Relaxed surfaces of MgCu3 (Pmmn)

Miller indices refer to the conventional cell with roughly a = 4.3 Å, b = 5.3 Å, c = 4.6 Å. A slab's termination, or an adsorbate's site, needn't be the most stable one. Unless it was free, the lattice is the bulk crystal's, which may come from another functional.

A (001) slab (18 Cu and 6 Mg atoms), relaxed in r2SCAN:
24
Lattice="4.2689 0 0 0 5.2406 0 0 0 26.8674" pbc="T T F"
Mg 1.067 3.93 7.004
Cu 1.067 1.31 7.503
Cu 3.202 0.029 8.012
Cu 3.202 2.592 8.012
Cu 1.067 2.669 9.495
Cu 1.067 5.192 9.495
Cu 3.202 3.93 10.179
Mg 3.202 1.31 10.389
Mg 1.067 3.93 11.804
Cu 1.067 1.31 12.007
Cu 3.202 0.012 12.712
Cu 3.202 2.609 12.712
Cu 1.067 2.632 14.155
Cu 1.067 5.229 14.155
Cu 3.202 3.93 14.861
Mg 3.202 1.31 15.063
Mg 1.067 3.93 16.479
Cu 1.067 1.31 16.688
Cu 3.202 0.049 17.372
Cu 3.202 2.572 17.372
Cu 1.067 2.649 18.856
Cu 1.067 5.212 18.856
Cu 3.202 3.93 19.365
Mg 3.202 1.31 19.864

A (100) slab (18 Cu and 6 Mg atoms), relaxed in r2SCAN:
24
Lattice="4.648 0 0 0 5.2406 0 0 0 24.9921" pbc="T T F"
Mg 3.9 3.93 6.942
Cu 1.553 0.06 7.246
Cu 1.553 2.56 7.246
Cu 3.825 1.31 7.279
Cu 3.067 2.654 9.273
Cu 0.839 3.93 9.259
Cu 3.067 5.207 9.273
Mg 0.722 1.31 9.384
Cu 3.716 1.31 11.415
Cu 1.613 2.651 11.43
Mg 3.961 3.93 11.45
Cu 1.613 5.21 11.43
Mg 0.687 1.31 13.542
Cu 3.035 0.03 13.562
Cu 3.035 2.59 13.562
Cu 0.932 3.93 13.577
Mg 3.926 3.93 15.608
Cu 1.582 0.034 15.72
Cu 3.809 1.31 15.733
Cu 1.582 2.587 15.72
Cu 3.095 2.681 17.747
Cu 0.823 3.93 17.713
Cu 3.095 5.18 17.747
Mg 0.748 1.31 18.05

A (021) slab (30 Cu and 10 Mg atoms), relaxed in r2SCAN:
40
Lattice="4.2689 0 0 0 10.6715 0 0 0 24.3403" pbc="T T F"
Mg 3.202 6.656 7.098
Cu 3.202 1.179 7.367
Cu 3.202 9.357 7.435
Cu 3.202 3.987 7.462
Mg 1.067 2.579 7.762
Cu 1.067 5.271 7.997
Cu 1.067 8.11 8.01
Cu 1.067 10.577 7.962
Cu 3.202 2.683 9.55
Cu 3.202 5.288 9.474
Cu 3.202 7.98 9.489
Mg 3.202 0.029 9.621
Cu 1.067 3.958 10.211
Mg 1.067 6.626 10.247
Cu 1.067 1.468 10.304
Cu 1.067 9.262 10.27
Cu 3.202 9.21 11.721
Cu 3.202 1.403 11.817
Mg 3.202 4.078 11.828
Cu 3.202 6.72 11.797
Cu 1.067 2.646 12.523
Cu 1.067 8 12.544
Mg 1.067 10.642 12.512
Cu 1.067 5.511 12.62
Cu 3.202 2.581 14.036
Cu 3.202 0.091 14.129
Cu 3.202 5.459 14.071
Mg 3.202 8.094 14.093
Mg 1.067 4.02 14.719
Cu 1.067 1.366 14.791
Cu 1.067 6.741 14.851
Cu 1.067 9.432 14.866
Cu 3.202 6.611 16.33
Cu 3.202 9.449 16.343
Cu 3.202 4.144 16.379
Mg 3.202 1.47 16.578
Cu 1.067 0.062 16.878
Cu 1.067 5.364 16.905
Cu 1.067 2.87 16.973
Mg 1.067 8.064 17.243

A (102) slab (36 Cu and 12 Mg atoms), relaxed in r2SCAN:
48
Lattice="5.2406 0 0 0 9.7209 0 0 0 25.0968" pbc="T T F"
Mg 3.93 9.058 7.163
Mg 1.31 6.617 7.308
Cu 2.637 4.228 7.425
Cu 5.224 4.228 7.425
Cu 1.31 9.296 7.45
Cu 0.004 1.691 7.663
Cu 2.617 1.691 7.663
Cu 3.93 6.348 7.783
Cu 1.31 3.216 9.237
Cu 2.627 8.002 9.276
Cu 5.234 8.002 9.276
Mg 3.93 3.161 9.44
Cu 0.049 5.475 9.614
Cu 2.571 5.475 9.614
Cu 3.93 0.471 9.721
Mg 1.31 0.622 9.712
Cu 1.31 7.027 11.217
Cu 2.643 2.054 11.419
Cu 5.218 2.054 11.419
Mg 3.93 6.894 11.407
Mg 1.31 4.366 11.635
Cu 2.634 9.185 11.647
Cu 5.227 9.185 11.647
Cu 3.93 4.278 11.838
Cu 1.31 0.998 13.259
Cu 0.013 5.812 13.449
Cu 2.607 5.812 13.449
Mg 3.93 0.911 13.462
Cu 0.023 3.222 13.678
Cu 2.598 3.222 13.678
Mg 1.31 8.103 13.69
Cu 3.93 7.97 13.88
Mg 3.93 4.654 15.385
Cu 1.31 4.805 15.375
Cu 2.67 9.522 15.483
Cu 5.191 9.522 15.483
Mg 1.31 2.115 15.657
Cu 0.006 6.995 15.821
Cu 2.614 6.995 15.821
Cu 3.93 2.06 15.86
Cu 1.31 8.649 17.313
Cu 2.624 3.585 17.434
Cu 5.237 3.585 17.434
Cu 3.93 5.701 17.647
Cu 0.017 1.048 17.672
Cu 2.604 1.048 17.672
Mg 3.93 8.38 17.789
Mg 1.31 5.939 17.934

A (121) slab (36 Cu and 12 Mg atoms), relaxed in r2SCAN:
48
Lattice="6.3109 0 0 -0.5358 8.1856 0 0 0 24.786" pbc="T T F"
Mg 5.632 1.357 7.012
Mg 5.918 4.937 7.302
Cu 2.33 5.349 7.335
Cu 0.512 7.429 7.325
Cu 3.811 3.309 7.375
Cu 2.976 0.905 7.521
Cu 4.24 7.089 7.625
Cu 1.419 2.961 7.666
Cu 0.966 0.97 9.143
Cu 5.685 2.95 9.174
Cu 3.912 5.052 9.188
Mg 2.175 7.116 9.246
Cu 1.307 4.626 9.54
Cu 5.841 6.681 9.482
Cu 4.821 0.532 9.576
Mg 3.061 2.498 9.653
Cu 0.945 2.659 11.169
Mg 5.556 4.681 11.212
Cu 3.905 6.734 11.194
Cu 2.852 0.477 11.32
Cu 2.918 4.342 11.471
Mg 0.229 0.116 11.59
Cu 4.782 2.174 11.555
Cu 1.352 6.274 11.588
Cu 4.417 0.241 13.231
Mg 2.659 2.299 13.196
Cu 1 4.327 13.199
Cu 5.745 6.259 13.315
Cu 0.035 1.939 13.466
Cu 4.757 3.867 13.592
Mg 3.107 5.92 13.574
Cu 1.407 7.942 13.617
Mg 5.601 8.103 15.133
Cu 4.378 1.883 15.21
Cu 1.045 5.975 15.246
Cu 2.822 3.92 15.304
Mg 0.177 3.485 15.54
Cu 1.922 1.445 15.643
Cu 4.75 5.549 15.598
Cu 2.978 7.651 15.612
Cu 0.933 7.64 17.12
Cu 4.423 3.512 17.161
Cu -0.089 1.511 17.265
Cu 4.852 7.291 17.411
Cu 1.84 3.172 17.461
Cu 0.022 5.252 17.451
Mg 2.745 5.664 17.484
Mg 3.566 1.058 17.774

A (012) slab (30 Cu and 10 Mg atoms), relaxed in r2SCAN:
40
Lattice="4.2689 0 0 0 11.4656 0 0 0 24.348" pbc="T T F"
Cu 3.202 1.112 7.439
Cu 1.067 11.267 7.401
Mg 3.202 5.875 7.69
Cu 1.067 4.25 7.758
Mg 1.067 8.646 7.88
Cu 3.202 10.265 8.335
Cu 1.067 1.913 8.506
Cu 3.202 3.314 8.616
Cu 1.067 6.378 9.214
Cu 3.202 7.901 9.349
Cu 1.067 10.764 9.724
Mg 3.202 0.972 9.958
Mg 1.067 3.882 10.231
Cu 3.202 5.492 10.379
Cu 1.067 8.417 10.661
Cu 3.202 9.945 10.846
Cu 1.067 1.54 11.452
Cu 3.202 3.054 11.519
Cu 1.067 6.035 11.746
Mg 3.202 7.619 12.023
Mg 1.067 10.522 12.325
Cu 3.202 0.64 12.602
Cu 1.067 3.621 12.829
Cu 3.202 5.135 12.896
Cu 1.067 8.196 13.502
Cu 3.202 9.723 13.687
Cu 1.067 1.183 13.969
Mg 3.202 2.793 14.117
Mg 1.067 5.703 14.39
Cu 3.202 7.376 14.624
Cu 1.067 10.24 14.999
Cu 3.202 0.297 15.134
Cu 1.067 3.361 15.732
Cu 3.202 4.762 15.842
Cu 1.067 7.876 16.013
Mg 3.202 9.494 16.468
Cu 3.202 2.425 16.59
Mg 1.067 0.8 16.658
Cu 1.067 5.563 16.909
Cu 3.202 6.874 16.947
